Relaxed structures: F-43m ScNiSb(110) on I4/mmm Pr2O2Te(103)

3 cells of ScNiSb(110) on 2 of Pr2O2Te(103), with [1-10] along [010]; the film is strained by −2.0% and −4.9% in the plane and +2.4% along its normal. The learned potential PET-MAD placed the film on the substrate, for up to three pairs of terminations. DFT then relaxed up to 6 Å on each side of the interface, with the rest of the substrate held and the rest of the film rigid, and the same atoms of each slab alone.

The interface (33 Ni, 28 O, 28 Pr, 33 Sb, 33 Sc and 14 Te atoms), relaxed in r2SCAN+rVV10:
169
Lattice="4.0784 0 0 0 17.8297 0 0 0 57.6" pbc="T T F"
O 2.041 4.009 6.925
O 0.002 12.924 6.925
Pr 2.037 1.741 7.618
Pr 4.074 4.88 7.636
Te 2.033 7.85 7.607
Pr 4.076 10.656 7.618
Pr 2.034 13.794 7.636
Te 4.072 16.765 7.607
O 4.078 2.65 8.371
O 2.038 11.565 8.371
O 2.04 1.31 9.884
O 0.001 10.225 9.884
Pr 4.076 7.916 10.502
Pr 2.037 16.831 10.502
Te 2.039 5.051 10.573
Te 0 13.965 10.573
Pr 4.078 2.165 10.727
Pr 2.038 11.08 10.727
O 2.039 8.82 11.358
O 0 17.735 11.358
O 0 7.437 12.858
O 2.039 16.352 12.858
Pr 0 5.178 13.53
Pr 2.039 14.093 13.53
Te 2.039 2.28 13.599
Te 0 11.195 13.599
Pr 2.039 8.296 13.668
Pr 0 17.211 13.668
O 2.039 6.038 14.341
O 0 14.953 14.341
O 0 4.638 15.824
O 2.039 13.553 15.824
Pr 0 2.38 16.497
Pr 2.039 11.295 16.497
Pr 2.039 5.498 16.635
Te 0 8.396 16.566
Pr 0 14.412 16.635
Te 2.039 17.311 16.566
O 2.039 3.239 17.308
O 0 12.154 17.308
O 0 1.84 18.791
O 2.039 10.755 18.791
Te 0 5.597 19.532
Pr 2.039 8.496 19.463
Te 2.039 14.512 19.532
Pr 0 17.411 19.463
Pr 2.039 2.699 19.602
Pr 0 11.614 19.602
O 2.039 0.44 20.274
O 0 9.355 20.274
O 2.039 8.027 21.746
O 0 16.883 21.79
Te 0 2.737 22.431
Pr 2.04 5.768 22.363
Pr 0.001 14.611 22.532
Pr 2.039 17.777 22.544
Pr 0 8.867 22.613
Te 2.04 11.774 22.665
O 0 6.598 23.146
O 2.04 15.553 23.291
O 2.04 5.262 24.611
O 0.001 14.144 24.884
Pr 2.04 3.008 25.239
Pr 0.001 6.024 25.47
Te 2.04 8.86 25.494
Pr 2.04 15.094 25.604
Pr 0.001 11.865 25.749
O 0.001 3.794 25.794
Te 0.001 0.242 25.979
O 2.04 12.875 26.475
Sc 2.041 1.106 28.425
Sb 2.041 4.143 28.461
Sc 2.041 7.219 28.537
Sc 2.041 13.015 28.503
Ni 0.002 17.456 28.586
Ni 0.001 5.693 28.701
Sb 2.041 10.125 28.731
Sb 2.041 15.919 28.707
Ni 0.001 11.537 28.813
Sb 0.002 1.153 30.684
Ni 2.041 2.627 30.729
Sc 0.002 4.163 30.725
Sb 0.002 7.113 30.784
Sb 0.002 13.072 30.821
Sc 0.002 16.061 30.813
Ni 2.041 8.582 30.857
Sc 0.001 10.097 30.886
Ni 2.041 14.538 30.887
Sc 2.041 1.196 32.938
Sb 2.041 4.11 32.949
Ni 0.002 5.627 32.978
Sc 2.041 7.121 32.986
Sb 2.041 10.068 33.027
Ni 0.002 11.583 33.023
Sc 2.041 13.076 32.997
Sb 2.041 16.019 33.002
Ni 0.002 17.549 32.977
Sb 0.002 1.153 35.177
Ni 2.042 2.675 35.178
Sc 0.001 4.163 35.177
Sb 0.002 7.096 35.177
Ni 2.042 8.618 35.178
Sc 0.001 10.107 35.177
Sb 0.002 13.039 35.177
Ni 2.042 14.561 35.178
Sc 0.001 16.05 35.177
Sc 2.04 1.192 37.373
Sb 2.041 4.124 37.373
Ni 0.002 5.646 37.374
Sc 2.04 7.135 37.373
Sb 2.041 10.067 37.373
Ni 0.002 11.59 37.374
Sc 2.04 13.078 37.373
Sb 2.041 16.011 37.373
Ni 0.002 17.533 37.374
Sb 0.002 1.153 39.57
Ni 2.042 2.675 39.57
Sc 0.001 4.163 39.569
Sb 0.002 7.096 39.57
Ni 2.042 8.618 39.57
Sc 0.001 10.107 39.569
Sb 0.002 13.039 39.57
Ni 2.042 14.561 39.57
Sc 0.001 16.05 39.569
Sc 2.04 1.192 41.766
Sb 2.041 4.124 41.766
Ni 0.002 5.646 41.766
Sc 2.04 7.135 41.766
Sb 2.041 10.067 41.766
Ni 0.002 11.59 41.766
Sc 2.04 13.078 41.766
Sb 2.041 16.011 41.766
Ni 0.002 17.533 41.766
Sb 0.002 1.153 43.962
Ni 2.042 2.675 43.962
Sc 0.001 4.163 43.962
Sb 0.002 7.096 43.962
Ni 2.042 8.618 43.962
Sc 0.001 10.107 43.962
Sb 0.002 13.039 43.962
Ni 2.042 14.561 43.962
Sc 0.001 16.05 43.962
Sc 2.042 1.192 46.135
Sb 2.041 4.123 46.14
Ni 0.002 5.645 46.133
Sc 2.042 7.135 46.135
Sb 2.041 10.066 46.14
Ni 0.002 11.588 46.133
Sc 2.042 13.078 46.135
Sb 2.041 16.01 46.14
Ni 0.002 17.531 46.133
Sb 0.001 1.162 48.313
Ni 2.042 2.669 48.3
Sc 0.004 4.154 48.343
Sb 0.001 7.106 48.313
Ni 2.042 8.612 48.3
Sc 0.004 10.097 48.343
Sb 0.001 13.049 48.313
Ni 2.042 14.555 48.3
Sc 0.004 16.04 48.343
Ni 0.004 5.559 50.339
Ni 0.004 11.502 50.339
Ni 0.004 17.445 50.339
Sc 2.04 1.156 50.487
Sc 2.04 7.099 50.487
Sc 2.04 13.043 50.487
Sb 2.042 4.08 50.677
Sb 2.042 10.023 50.677
Sb 2.042 15.966 50.677

The strained slab of F-43m ScNiSb(110) alone (33 Ni, 33 Sb and 33 Sc atoms), relaxed in r2SCAN+rVV10:
99
Lattice="4.0784 0 0 0 17.8297 0 0 0 35.84" pbc="T T F"
Sb 2.042 4.088 6.798
Sb 2.042 10.031 6.798
Sb 2.042 15.974 6.798
Sc 2.042 1.159 7.001
Sc 2.042 7.103 7.001
Sc 2.043 13.046 7.001
Ni 0.003 5.601 7.147
Ni 0.003 11.544 7.147
Ni 0.003 17.488 7.147
Sc 0.003 4.205 9.126
Sc 0.003 10.148 9.126
Sc 0.003 16.091 9.126
Sb 0.003 1.209 9.158
Ni 2.042 2.674 9.161
Sb 0.003 7.153 9.158
Ni 2.042 8.617 9.161
Sb 0.003 13.096 9.158
Ni 2.042 14.56 9.161
Sc 2.043 1.232 11.34
Sb 2.042 4.163 11.333
Ni 0.003 5.684 11.347
Sc 2.043 7.175 11.34
Sb 2.042 10.107 11.333
Ni 0.003 11.627 11.347
Sc 2.043 13.118 11.34
Sb 2.042 16.05 11.333
Ni 0.003 17.571 11.347
Sb 0.004 1.196 13.529
Ni 2.043 2.718 13.529
Sc 0.003 4.207 13.529
Sb 0.004 7.139 13.529
Ni 2.043 8.662 13.529
Sc 0.003 10.15 13.529
Sb 0.004 13.082 13.529
Ni 2.043 14.605 13.529
Sc 0.003 16.093 13.529
Sc 2.042 1.235 15.725
Sb 2.043 4.168 15.725
Ni 0.004 5.69 15.725
Sc 2.042 7.178 15.725
Sb 2.043 10.111 15.725
Ni 0.004 11.633 15.725
Sc 2.042 13.122 15.725
Sb 2.043 16.054 15.725
Ni 0.004 17.576 15.725
Sb 0.004 1.196 17.921
Ni 2.043 2.718 17.921
Sc 0.003 4.207 17.921
Sb 0.004 7.139 17.921
Ni 2.043 8.662 17.921
Sc 0.003 10.15 17.921
Sb 0.004 13.082 17.921
Ni 2.043 14.605 17.921
Sc 0.003 16.093 17.921
Sc 2.042 1.235 20.117
Sb 2.043 4.168 20.117
Ni 0.004 5.69 20.117
Sc 2.042 7.178 20.117
Sb 2.043 10.111 20.117
Ni 0.004 11.633 20.117
Sc 2.042 13.122 20.117
Sb 2.043 16.054 20.117
Ni 0.004 17.576 20.117
Sb 0.004 1.196 22.313
Ni 2.043 2.718 22.313
Sc 0.003 4.207 22.313
Sb 0.004 7.139 22.313
Ni 2.043 8.662 22.313
Sc 0.003 10.15 22.313
Sb 0.004 13.082 22.313
Ni 2.043 14.605 22.313
Sc 0.003 16.093 22.313
Sc 2.044 1.235 24.486
Sb 2.042 4.167 24.492
Ni 0.004 5.688 24.484
Sc 2.044 7.178 24.486
Sb 2.042 10.11 24.492
Ni 0.004 11.632 24.484
Sc 2.044 13.122 24.486
Sb 2.042 16.053 24.492
Ni 0.004 17.575 24.484
Sb 0.003 1.206 26.664
Ni 2.044 2.712 26.652
Sc 0.006 4.197 26.694
Sb 0.003 7.149 26.664
Ni 2.044 8.655 26.652
Sc 0.006 10.14 26.694
Sb 0.003 13.092 26.664
Ni 2.044 14.599 26.652
Sc 0.006 16.084 26.694
Ni 0.006 5.602 28.69
Ni 0.006 11.546 28.69
Ni 0.006 17.489 28.69
Sc 2.042 1.2 28.838
Sc 2.042 7.143 28.838
Sc 2.042 13.086 28.838
Sb 2.043 4.123 29.028
Sb 2.043 10.066 29.028
Sb 2.043 16.01 29.028
